Relaxed structures from a DFT study of an O vacancy holding one H in amorphous Ga-Zn oxide (Ga:Zn = 1:2)

They can include metastable forms and reference structures, such as a clean host or a free molecule. Learned potentials proposed many of the starting structures, and made any amorphous part.

A periodic cell (Ga24HO83Zn48, charge +1), relaxed in HSE06:
156
Lattice="12.6149 0 0 0 12.6149 0 0 0 12.6149" pbc="T T T"
Ga 1.362 7.319 0.069
Zn 4.196 5.631 0.266
Zn 6.361 1.257 0.445
O 11.415 0.444 0.501
O 4.617 0.223 0.735
Zn 12.062 2.391 0.846
O 1.474 0.24 0.879
O 0.919 3.633 0.992
Zn 6.781 4.035 0.991
O 12.476 7.723 1
O 8.416 0.72 1.119
O 8.745 4.342 1.117
Zn 10.755 6.76 1.051
O 4.51 9.437 1.083
O 2.668 6.775 1.235
O 9.342 8.064 1.188
O 5.637 5.425 1.397
Ga 8.183 11.49 1.567
Ga 3.049 0.431 1.71
Zn 4.957 11.087 1.821
Zn 12.546 0.052 2.008
O 6.42 2.361 2.257
Zn 3.425 8.437 2.262
O 3.21 2.073 2.571
Ga 1.577 3.005 2.605
O 9.502 10.748 2.576
O 6.645 11.463 2.556
Ga 0.2 8.364 2.695
O 0.011 2.001 2.773
Zn 8.979 5.14 2.842
Ga 9.594 8.877 2.763
O 1.741 9.283 2.766
Zn 8.208 2.002 3.028
O 3.243 11.724 2.961
Zn 2.242 6.122 3.07
O 10.508 6.295 3.053
Zn 5.336 5.648 3.22
Ga 4.939 2.325 3.343
O 11.329 9.08 3.419
O 3.924 7.003 3.553
O 1.76 4.424 3.719
O 7.284 5.751 3.742
Zn 10.98 10.987 3.817
O 0.032 11.962 3.769
O 0.631 6.991 3.926
Zn 1.67 10.74 3.989
O 9.092 3.532 4.11
O 4.776 3.958 4.156
O 8.562 0.647 4.284
O 8.582 8.584 4.288
Zn 6.96 12.241 4.267
O 5.259 0.841 4.514
Zn 12.536 1.153 4.543
Ga 11.571 6.293 4.533
Ga 7.421 7.277 4.739
Zn 3.886 12.035 4.764
O 11.744 4.493 5.122
Zn 3.917 8.121 5.065
O 3.8 10.102 5.162
O 1.22 2.336 5.348
Ga 0.961 4.154 5.351
Zn 7.795 4.456 5.395
Ga 10.36 3.296 5.462
O 5.9 8.03 5.485
O 10.343 11.042 5.71
Zn 9.567 0.298 5.84
O 11.103 1.615 5.818
Zn 0.882 8.038 5.757
Zn 8.725 9.851 5.767
O 0.716 10.01 5.782
O 7.14 11.061 5.853
Ga 4.856 3.931 5.98
Zn 5.568 9.976 5.964
O 11.725 7.257 6.087
O 6.546 3.143 6.197
O 2.647 12.593 6.153
O 7.774 6.229 6.26
Zn 5.422 1.341 6.389
O 2.645 7.681 6.53
Ga 2.34 1.697 6.652
O 3.917 2.573 6.739
O 4.551 5.54 6.701
Ga 11.79 10.467 6.732
O 9.309 3.756 6.928
O 1.516 4.946 6.864
Zn 5.949 6.785 7.07
Zn 1.866 11.164 7.091
O 8.573 0.61 7.517
Zn 7.887 2.502 7.484
O 8.581 9.015 7.526
Zn 12.05 1.373 7.61
Ga 2.955 5.911 7.575
O 12.578 11.96 7.636
Zn 7.197 11.792 7.694
Zn 8.58 7.056 7.773
O 5.076 9.571 7.799
O 5.596 0.204 7.857
Ga 3.435 8.796 7.921
Zn 11.537 7.293 7.978
O 1.256 1.971 8.118
O 11.276 9.383 8.122
O 2.219 9.973 8.519
Zn 1.094 3.93 8.719
Zn 10.079 4.295 8.697
Zn 6.721 9.171 8.661
O 10.652 1.986 8.843
O 9.969 6.339 8.81
O 3.708 7.219 8.806
O 6.774 7.261 8.764
Ga 9.509 9.883 8.933
O 10.256 11.606 9.068
Ga 9.447 0.67 9.181
O 7.112 2.194 9.225
O 2.698 4.907 9.206
O 7.714 10.702 9.3
Ga 5.612 1.105 9.445
O 11.9 4.277 9.392
Ga 12.046 11.711 9.428
O 0.075 7.319 9.551
Zn 1.984 1.267 9.923
O 5.727 4.576 9.87
Zn 5.512 6.455 9.937
O 3.968 1.761 9.98
Zn 4.019 3.725 10.2
Zn 11.861 8.87 10.228
O 12.553 0.604 10.309
Zn 2.567 6.655 10.315
Zn 11.837 2.495 10.399
Zn 1.971 10.174 10.423
Ga 7.102 3.563 10.461
O 8.785 4.352 10.451
O 9.894 8.888 10.486
Zn 12.104 5.79 10.559
Zn 9.28 6.821 10.581
O 0.029 10.548 10.72
O 1.153 2.869 10.796
O 2.446 12.047 10.831
O 5.946 0.062 10.946
O 8.942 0.515 10.93
Zn 7.569 11.649 11.031
O 4.389 6.895 11.391
Zn 4.098 0.021 11.464
H 7.965 7.386 11.451
O 2.181 8.524 11.502
O 1.197 5.806 11.61
O 10.609 5.855 11.92
Zn 0.658 12.306 11.869
Ga 1.756 4.034 12.038
O 10.613 2.722 12.137
O 6.821 2.847 12.101
O 3.538 4.031 12.082
Ga 9.586 4.293 12.125
Zn 4.068 8.528 12.193
Zn 8.708 8.883 12.183
Ga 9.769 0.993 12.475
O 7.989 10.61 12.575

A periodic cell (Ga24HO83Zn48, charge +1), relaxed in r2SCAN:
156
Lattice="12.6149 0 0 0 12.6149 0 0 0 12.6149" pbc="T T T"
Ga 1.341 7.333 0.012
Zn 4.146 5.664 0.293
Zn 6.314 1.236 0.44
O 11.396 0.49 0.462
O 4.587 0.195 0.753
Zn 12.063 2.424 0.815
O 1.445 0.135 0.909
Zn 10.668 6.834 0.942
O 12.434 7.714 0.942
O 0.928 3.651 0.993
Zn 6.749 4.021 0.955
O 8.704 4.435 1.025
O 8.417 0.752 1.143
O 9.202 8.079 1.086
O 4.502 9.432 1.089
O 2.626 6.781 1.22
O 5.624 5.425 1.375
Ga 8.149 11.514 1.56
Ga 3.014 0.369 1.75
Zn 4.963 11.067 1.827
Zn 12.462 0.06 1.987
O 6.385 2.351 2.234
Zn 3.379 8.444 2.238
O 3.178 2.029 2.587
Ga 1.566 3.003 2.615
Ga 0.162 8.359 2.643
O 9.438 10.722 2.564
O 6.62 11.496 2.572
Ga 9.525 8.838 2.703
O 12.605 2.005 2.755
Zn 8.944 5.143 2.779
O 1.704 9.283 2.774
Zn 8.179 1.949 2.993
O 10.431 6.359 2.988
O 3.223 11.657 3.012
Zn 2.22 6.129 3.058
Zn 5.281 5.624 3.201
Ga 4.917 2.292 3.346
O 11.274 9.072 3.346
O 3.907 7.022 3.535
O 1.758 4.434 3.723
O 7.24 5.716 3.696
Zn 10.904 10.97 3.795
O 12.557 11.971 3.751
O 0.587 6.983 3.883
Zn 1.563 10.793 3.939
O 9.067 3.514 4.029
O 4.743 3.942 4.14
O 8.528 0.637 4.303
O 8.558 8.545 4.28
Zn 6.941 12.2 4.314
O 5.243 0.806 4.514
Zn 12.511 1.158 4.532
Ga 11.507 6.317 4.471
Ga 7.356 7.247 4.694
Zn 3.917 11.958 4.808
Zn 3.926 8.171 5.037
O 11.69 4.516 5.068
Ga 0.913 4.197 5.344
Zn 7.744 4.405 5.311
O 1.157 2.374 5.351
Ga 10.326 3.278 5.402
O 3.88 10.114 5.434
O 5.883 7.99 5.52
Zn 0.881 8.034 5.692
O 0.703 10.011 5.728
O 10.304 11.005 5.702
O 11.067 1.598 5.798
Zn 8.709 9.792 5.79
Zn 9.536 0.266 5.854
O 7.17 11.03 5.894
Ga 4.831 3.926 5.973
O 11.656 7.306 6.026
O 2.545 12.605 6.04
O 6.523 3.113 6.162
O 7.747 6.178 6.208
Zn 5.661 9.897 6.188
Zn 5.424 1.309 6.386
O 2.636 7.709 6.465
Ga 2.31 1.699 6.615
O 3.907 2.543 6.722
O 4.546 5.548 6.681
Ga 11.785 10.464 6.7
O 9.282 3.732 6.876
O 1.452 5 6.862
Zn 1.894 11.147 7.026
Zn 5.95 6.777 7.148
Zn 7.877 2.473 7.444
Zn 8.88 7.01 7.415
O 8.535 0.573 7.529
Zn 12.044 1.373 7.575
Ga 2.934 5.93 7.553
O 8.55 8.901 7.571
O 12.568 11.962 7.597
O 5.556 0.138 7.842
Zn 7.169 11.708 7.766
Zn 11.647 7.3 7.929
Ga 3.469 8.802 7.908
O 5.246 9.331 7.997
O 1.245 1.964 8.107
O 11.27 9.375 8.095
O 2.294 10.04 8.49
Zn 10.094 4.225 8.648
H 6.581 6.998 8.605
Zn 1.102 3.917 8.708
O 10.032 6.287 8.668
O 10.642 1.995 8.813
O 3.554 7.221 8.781
Ga 9.518 9.856 8.94
Zn 6.839 8.851 9.013
O 10.255 11.592 9.081
Ga 9.453 0.657 9.166
O 7.025 2.208 9.158
O 2.739 4.824 9.161
O 7.729 10.635 9.321
Ga 5.553 1.089 9.411
O 11.911 4.259 9.381
Ga 12.061 11.706 9.396
O 0.076 7.329 9.53
Zn 2.002 1.287 9.906
O 3.956 1.822 9.955
O 5.82 4.682 10.022
Zn 4.095 3.785 10.18
Zn 11.889 8.868 10.247
O 12.541 0.602 10.291
Zn 2.704 6.535 10.334
Zn 11.835 2.485 10.39
O 8.802 4.318 10.363
Zn 9.297 6.904 10.374
Zn 1.994 10.174 10.391
Ga 7.132 3.504 10.451
Zn 12.109 5.792 10.515
Zn 6.044 6.5 10.458
O 9.931 8.869 10.506
O 7.507 7.763 10.689
O 0.053 10.55 10.694
O 1.139 2.838 10.825
O 2.443 12.068 10.807
O 5.917 0.079 10.938
O 8.905 0.565 10.911
Zn 7.552 11.676 10.992
O 4.423 6.913 11.396
O 2.185 8.571 11.516
Zn 4.085 12.596 11.482
O 1.217 5.803 11.558
O 10.531 5.947 11.798
Zn 0.665 12.324 11.85
Ga 1.77 4.026 12.027
O 6.881 2.791 12.102
O 10.607 2.77 12.115
O 3.557 4.058 12.065
Ga 9.576 4.343 12.05
Zn 8.515 8.914 12.077
Zn 4.062 8.557 12.172
Ga 9.737 1.046 12.461
O 7.911 10.668 12.565

A periodic cell (Ga24HO83Zn48, charge +1), relaxed in HSE06:
156
Lattice="12.6149 0 0 0 12.6149 0 0 0 12.6149" pbc="T T T"
Zn 4.123 5.687 0.313
O 11.389 0.485 0.477
Zn 6.319 1.244 0.59
O 4.595 0.204 0.758
Zn 12.059 2.425 0.836
O 1.465 0.157 0.918
Zn 10.684 6.839 0.948
O 12.441 7.734 0.911
O 0.935 3.647 0.991
Zn 6.75 4.014 0.954
O 8.7 4.411 1.014
O 9.216 8.09 1.082
O 4.545 9.413 1.084
O 8.431 0.767 1.163
O 2.604 6.792 1.197
O 5.617 5.415 1.353
Ga 8.16 11.534 1.569
Ga 3.029 0.382 1.766
Zn 4.969 11.058 1.819
Zn 12.481 0.067 1.984
Zn 3.373 8.446 2.201
O 6.395 2.379 2.298
O 3.191 2.045 2.595
Ga 1.574 3.01 2.613
Ga 0.17 8.362 2.613
O 9.453 10.74 2.552
O 6.622 11.532 2.559
Ga 9.536 8.866 2.685
O 0.004 2.012 2.756
Zn 8.965 5.128 2.766
O 1.706 9.289 2.767
Zn 8.2 1.959 3.035
Zn 2.212 6.138 3.049
O 10.461 6.33 2.966
O 3.23 11.665 3.015
Zn 5.303 5.646 3.184
O 11.287 9.081 3.309
Ga 4.914 2.32 3.389
O 3.9 7.024 3.495
O 7.263 5.72 3.635
O 1.753 4.438 3.718
O 12.552 11.979 3.747
Zn 10.909 10.96 3.808
O 0.582 6.992 3.85
Zn 1.551 10.803 3.918
O 9.085 3.516 4.048
O 4.754 3.974 4.168
O 8.521 0.629 4.324
O 8.592 8.553 4.257
Zn 6.943 12.184 4.324
O 5.243 0.813 4.513
Zn 12.509 1.17 4.529
Ga 11.515 6.326 4.462
Ga 7.412 7.233 4.647
Zn 3.917 11.965 4.818
Zn 3.944 8.192 4.982
O 11.692 4.526 5.071
Ga 0.909 4.2 5.337
Zn 7.746 4.409 5.297
O 1.154 2.383 5.353
Ga 10.333 3.295 5.428
O 5.91 7.988 5.385
O 3.929 10.126 5.45
Zn 0.882 8.043 5.678
O 0.706 10.029 5.742
O 10.309 11.004 5.708
O 11.07 1.609 5.798
Zn 8.735 9.744 5.813
Zn 9.544 0.27 5.863
O 7.189 11 5.898
O 2.545 0.016 6.034
Ga 4.844 3.974 6.001
O 11.697 7.303 6.008
O 7.765 6.168 6.13
O 6.52 3.131 6.173
Zn 5.704 9.84 6.163
Zn 5.417 1.351 6.372
O 2.656 7.723 6.398
Ga 2.316 1.721 6.608
O 3.903 2.579 6.705
O 4.547 5.578 6.739
Ga 11.787 10.475 6.707
O 9.291 3.722 6.899
O 1.451 4.979 6.862
Zn 1.889 11.174 7.021
Zn 5.882 6.924 7.114
O 8.546 0.589 7.542
Zn 7.87 2.489 7.461
Zn 12.048 1.377 7.575
Ga 2.905 5.899 7.563
Zn 8.53 6.924 7.649
O 8.536 8.893 7.599
O 12.564 11.96 7.616
Zn 7.191 11.735 7.738
O 5.547 0.123 7.781
Zn 11.489 7.31 7.903
Ga 3.423 8.761 7.852
O 5.293 8.955 7.887
O 1.252 1.954 8.102
O 11.238 9.395 8.084
H 6.824 6.846 8.513
O 2.441 10.123 8.479
Zn 1.105 3.897 8.725
Zn 10.08 4.238 8.671
O 9.935 6.283 8.691
O 10.655 1.978 8.82
O 3.305 7.233 8.788
Ga 9.506 9.87 8.931
O 2.781 4.755 9.149
Zn 6.865 8.874 9.072
O 10.248 11.599 9.102
Ga 9.457 0.662 9.178
O 6.976 2.187 9.151
O 7.716 10.656 9.31
Ga 5.527 1.033 9.368
O 11.905 4.257 9.38
Ga 12.048 11.729 9.409
O 12.562 7.338 9.504
Zn 1.994 1.285 9.909
O 3.962 1.791 9.963
O 5.853 4.664 10.101
Zn 4.13 3.741 10.198
Zn 11.867 8.897 10.237
O 12.533 0.607 10.316
Zn 11.828 2.486 10.395
O 8.799 4.22 10.386
Zn 2.787 6.389 10.375
Zn 9.343 6.955 10.421
Zn 2.008 10.197 10.359
Ga 7.128 3.428 10.484
Zn 12.103 5.796 10.5
O 9.905 8.911 10.517
Zn 6.117 6.444 10.603
O 7.497 7.776 10.707
O 0.066 10.555 10.666
O 1.135 2.851 10.817
O 2.434 12.087 10.823
O 5.859 12.561 10.815
O 8.901 0.587 10.921
Zn 7.545 11.699 10.996
O 4.44 6.93 11.395
Zn 4.085 0.021 11.486
O 1.214 5.819 11.542
O 2.184 8.654 11.562
O 10.514 5.939 11.805
Zn 0.683 12.314 11.858
Ga 1.75 4.033 12.024
O 3.529 4.104 12.046
O 6.814 2.734 12.128
O 10.618 2.767 12.136
Ga 9.581 4.329 12.051
Zn 4.05 8.589 12.145
Zn 8.521 8.954 12.1
Ga 9.742 1.047 12.47
Ga 1.345 7.365 12.589
O 7.917 10.702 12.573

A periodic cell (Ga24HO83Zn48, charge +1), relaxed in r2SCAN:
156
Lattice="12.6149 0 0 0 12.6149 0 0 0 12.6149" pbc="T T T"
Ga 1.211 7.223 0.099
O 7.979 10.872 0.094
Zn 5.845 1.276 0.231
Zn 4.231 5.974 0.199
O 11.531 0.476 0.444
Zn 12.143 2.389 0.832
O 4.586 12.431 0.816
O 1.185 3.351 0.913
Zn 6.616 3.955 0.96
Zn 10.599 6.796 1.01
O 1.517 12.279 1.019
O 8.587 4.322 1.069
O 12.35 7.652 1.083
O 4.547 9.195 1.052
O 2.55 6.712 1.247
O 9.214 8.133 1.199
O 8.746 0.83 1.345
O 5.58 5.443 1.371
Zn 5.383 10.711 1.631
Ga 8.296 11.674 1.742
Ga 3.072 12.581 1.878
Zn 12.498 12.549 1.983
O 6.332 2.166 2.12
Zn 3.342 8.354 2.182
O 3.234 1.727 2.579
Ga 1.699 2.789 2.602
O 9.514 10.659 2.634
O 0.053 1.902 2.726
O 6.725 11.433 2.659
Zn 8.83 5.09 2.813
Ga 0.138 8.238 2.771
Zn 8.213 1.958 2.936
Ga 9.538 8.77 2.871
O 10.307 6.331 3.05
O 1.706 9.106 2.956
Zn 2.177 6.003 3.056
Zn 5.252 5.556 3.206
Ga 4.943 2.084 3.325
O 3.12 11.457 3.331
O 11.282 8.981 3.526
O 3.852 6.923 3.558
O 1.787 4.265 3.678
O 12.525 11.916 3.793
O 7.194 5.694 3.866
Zn 10.917 10.903 3.903
O 4.787 3.779 4.015
O 0.539 6.809 3.953
Zn 1.442 10.675 4.025
O 8.979 3.499 4.072
O 8.504 0.643 4.311
O 8.527 8.514 4.423
Zn 6.908 12.236 4.38
Zn 12.417 1.115 4.502
Ga 11.429 6.219 4.51
O 5.215 0.689 4.631
Ga 7.326 7.224 4.857
O 11.657 4.406 5.026
Zn 3.822 11.88 5.019
Zn 3.809 8.025 5.053
O 1.163 2.208 5.305
Ga 0.878 4.034 5.268
Ga 10.251 3.243 5.419
Zn 7.692 4.397 5.453
O 5.805 8.032 5.529
O 11.031 1.588 5.811
Ga 4.773 3.797 5.84
Zn 0.723 7.959 5.774
O 0.634 9.956 5.842
O 10.282 11.015 5.79
Zn 9.504 0.272 5.861
Zn 8.735 9.777 5.909
O 3.799 9.854 5.893
O 11.541 7.232 6.037
O 7.184 11.06 5.964
Zn 5.742 9.882 6.088
O 6.462 3.054 6.213
O 4.352 5.443 6.398
O 2.671 12.511 6.396
Zn 5.326 1.225 6.533
O 7.503 6.199 6.47
O 3.841 2.476 6.633
O 2.472 7.591 6.563
Ga 2.246 1.645 6.681
O 1.41 4.812 6.804
Ga 11.724 10.462 6.819
O 9.205 3.742 6.886
Zn 5.704 6.635 7.095
Zn 1.756 11.083 7.192
Ga 2.828 5.91 7.349
Zn 7.82 2.463 7.515
O 8.599 0.606 7.587
Zn 12.004 1.41 7.594
Ga 3.572 8.9 7.682
O 8.519 9.039 7.699
O 12.54 11.971 7.67
Zn 7.274 11.803 7.814
Zn 8.394 7.076 7.909
Zn 11.386 7.279 7.935
O 5.541 0.056 8.008
O 1.172 2.029 8.113
O 11.251 9.347 8.198
O 5.272 9.914 8.174
O 4.436 7.378 8.331
H 5.114 10.877 8.309
O 2.268 9.824 8.544
Zn 1.036 4.043 8.717
Zn 9.998 4.257 8.688
O 9.897 6.29 8.745
O 10.639 2.01 8.849
O 2.646 5.286 9.092
Zn 6.85 9.186 9.126
Ga 9.583 9.878 9.104
O 7.009 2.177 9.231
Ga 9.481 0.673 9.262
O 0.113 7.14 9.311
O 10.317 11.611 9.267
O 11.811 4.295 9.39
Ga 5.465 1.15 9.526
O 7.791 10.844 9.464
Ga 12.126 11.793 9.518
O 3.973 2.155 9.588
O 5.804 4.803 9.668
O 7.321 7.428 9.676
Zn 2.156 1.464 9.882
Zn 4.055 4.022 9.987
Zn 5.572 6.667 10.023
Zn 0.262 8.831 10
O 12.541 0.685 10.435
Zn 11.882 2.549 10.39
Ga 6.985 3.609 10.401
O 8.716 4.265 10.437
Zn 2.512 6.726 10.37
Zn 2.449 10.457 10.375
Zn 11.962 5.833 10.529
Zn 9.195 6.951 10.48
O 1.237 3.045 10.618
O 0.377 10.601 10.584
O 9.691 8.855 10.662
O 2.606 12.411 10.754
O 8.92 0.686 11.012
O 5.803 0.134 11.057
Zn 7.544 11.863 11.125
O 4.278 7.233 11.295
O 1.812 8.326 11.358
Zn 4.243 11.639 11.569
O 0.925 5.708 11.695
O 3.564 4.44 11.827
Zn 4.012 9.11 11.792
O 10.375 5.967 11.859
Zn 0.907 12.413 11.854
O 6.476 2.876 12.004
Ga 1.818 4.086 11.987
Ga 9.509 4.306 12.104
O 10.677 2.826 12.181
Zn 9.007 9.333 12.358
Ga 9.874 1.071 12.519

A periodic cell (Ga24HO83Zn48, charge +1), relaxed in HSE06:
156
Lattice="12.6149 0 0 0 12.6149 0 0 0 12.6149" pbc="T T T"
Ga 1.136 7.084 0.101
O 7.96 10.882 0.108
Zn 4.239 6.062 0.237
Zn 5.841 1.274 0.259
O 11.539 0.467 0.421
Zn 12.19 2.375 0.792
O 1.377 3.081 0.798
O 4.591 12.422 0.845
Zn 6.627 3.925 0.986
Zn 10.606 6.827 0.99
O 1.539 12.244 1.024
O 8.577 4.282 1.083
O 12.331 7.742 1.057
O 4.54 9.212 1.086
O 9.196 8.141 1.216
O 8.768 0.83 1.349
O 2.518 6.713 1.251
O 5.478 5.329 1.391
Zn 5.407 10.71 1.657
Ga 8.308 11.68 1.745
Ga 3.078 12.562 1.9
Zn 12.508 12.55 1.954
O 6.338 2.143 2.146
Zn 3.291 8.371 2.169
O 3.257 1.686 2.626
Ga 1.731 2.748 2.573
O 9.529 10.665 2.623
O 0.055 1.919 2.693
O 6.751 11.432 2.677
Zn 8.842 5.084 2.817
Ga 0.121 8.252 2.755
Zn 8.235 1.956 2.943
Ga 9.531 8.782 2.875
O 10.314 6.322 3.041
O 1.683 9.11 2.981
Zn 2.175 6.015 3.062
Zn 5.24 5.546 3.229
O 3.121 11.445 3.348
Ga 4.957 2.066 3.355
O 3.847 6.934 3.549
O 11.27 8.974 3.538
O 1.75 4.256 3.599
O 12.511 11.929 3.767
O 7.187 5.702 3.857
O 0.526 6.816 3.929
Zn 10.921 10.896 3.909
O 4.785 3.756 4.041
Zn 1.425 10.693 4.016
O 8.974 3.508 4.092
O 8.515 0.654 4.327
O 8.522 8.52 4.425
Zn 6.926 12.243 4.393
Zn 12.4 1.133 4.464
Ga 11.431 6.221 4.5
O 5.227 0.681 4.663
Ga 7.329 7.224 4.849
O 11.646 4.4 4.995
Zn 3.822 8.042 5.04
Zn 3.83 11.87 5.029
O 1.186 2.201 5.245
Ga 0.86 4.015 5.196
Ga 10.249 3.248 5.43
Zn 7.692 4.397 5.467
O 5.811 8.031 5.516
O 11.042 1.599 5.801
Zn 0.717 7.97 5.753
O 0.621 9.965 5.836
O 10.289 11.03 5.79
Zn 9.512 0.284 5.876
Ga 4.776 3.79 5.859
Zn 8.74 9.793 5.909
O 3.825 9.859 5.898
O 11.56 7.204 6.039
O 7.185 11.071 5.976
Zn 5.769 9.864 6.111
O 6.459 3.06 6.241
O 4.343 5.443 6.38
O 2.671 12.519 6.392
O 7.495 6.206 6.46
O 2.483 7.6 6.544
Zn 5.304 1.23 6.561
Ga 2.238 1.651 6.643
O 3.83 2.487 6.66
O 1.385 4.802 6.724
Ga 11.72 10.464 6.822
O 9.206 3.731 6.896
Zn 5.684 6.639 7.075
Zn 1.754 11.079 7.17
Ga 2.782 5.898 7.264
Zn 7.826 2.458 7.539
O 8.616 0.605 7.614
Zn 12.011 1.375 7.592
Ga 3.6 8.902 7.676
O 8.509 9.064 7.697
O 12.546 11.947 7.69
Zn 7.268 11.826 7.822
Zn 8.385 7.101 7.891
Zn 11.357 7.291 7.942
O 5.529 0.066 8.039
O 1.169 2.04 8.068
O 11.216 9.348 8.166
O 5.284 9.955 8.176
H 5.129 10.919 8.291
O 4.492 7.423 8.352
O 2.295 9.828 8.518
Zn 0.998 4.076 8.665
Zn 9.969 4.284 8.7
O 9.859 6.293 8.74
O 10.665 1.965 8.852
O 2.632 5.312 8.995
Zn 6.862 9.222 9.113
Ga 9.594 9.882 9.11
O 6.976 2.186 9.235
Ga 9.516 0.64 9.279
O 10.357 11.593 9.319
O 11.783 4.288 9.369
O 0.007 7.116 9.357
O 7.812 10.873 9.464
Ga 12.168 11.747 9.544
Ga 5.454 1.157 9.556
O 3.976 2.178 9.648
O 5.792 4.806 9.705
O 7.364 7.472 9.66
Zn 2.14 1.489 9.849
Zn 4.019 4.052 9.914
Zn 5.679 6.672 10.038
Zn 0.391 8.749 10.078
Zn 2.527 10.513 10.309
O 12.593 0.66 10.428
Zn 11.889 2.533 10.359
Ga 6.962 3.594 10.421
Zn 2.827 6.634 10.414
O 1.232 3.088 10.546
O 8.702 4.194 10.456
Zn 9.202 6.997 10.477
Zn 11.914 5.8 10.556
O 0.461 10.557 10.581
O 9.679 8.892 10.677
O 2.638 12.449 10.725
O 8.936 0.696 11.019
O 5.817 0.145 11.08
Zn 7.562 11.875 11.131
O 1.844 8.063 11.338
O 4.493 7.328 11.356
O 3.298 4.876 11.588
Zn 4.238 11.695 11.601
Zn 4.035 9.146 11.818
Zn 0.967 12.391 11.848
O 10.262 5.989 11.866
O 6.366 2.898 12.006
Ga 1.703 4.116 11.958
Ga 9.498 4.299 12.114
O 0.483 5.498 12.073
O 10.692 2.835 12.194
Zn 9 9.348 12.378
Ga 9.891 1.081 12.524
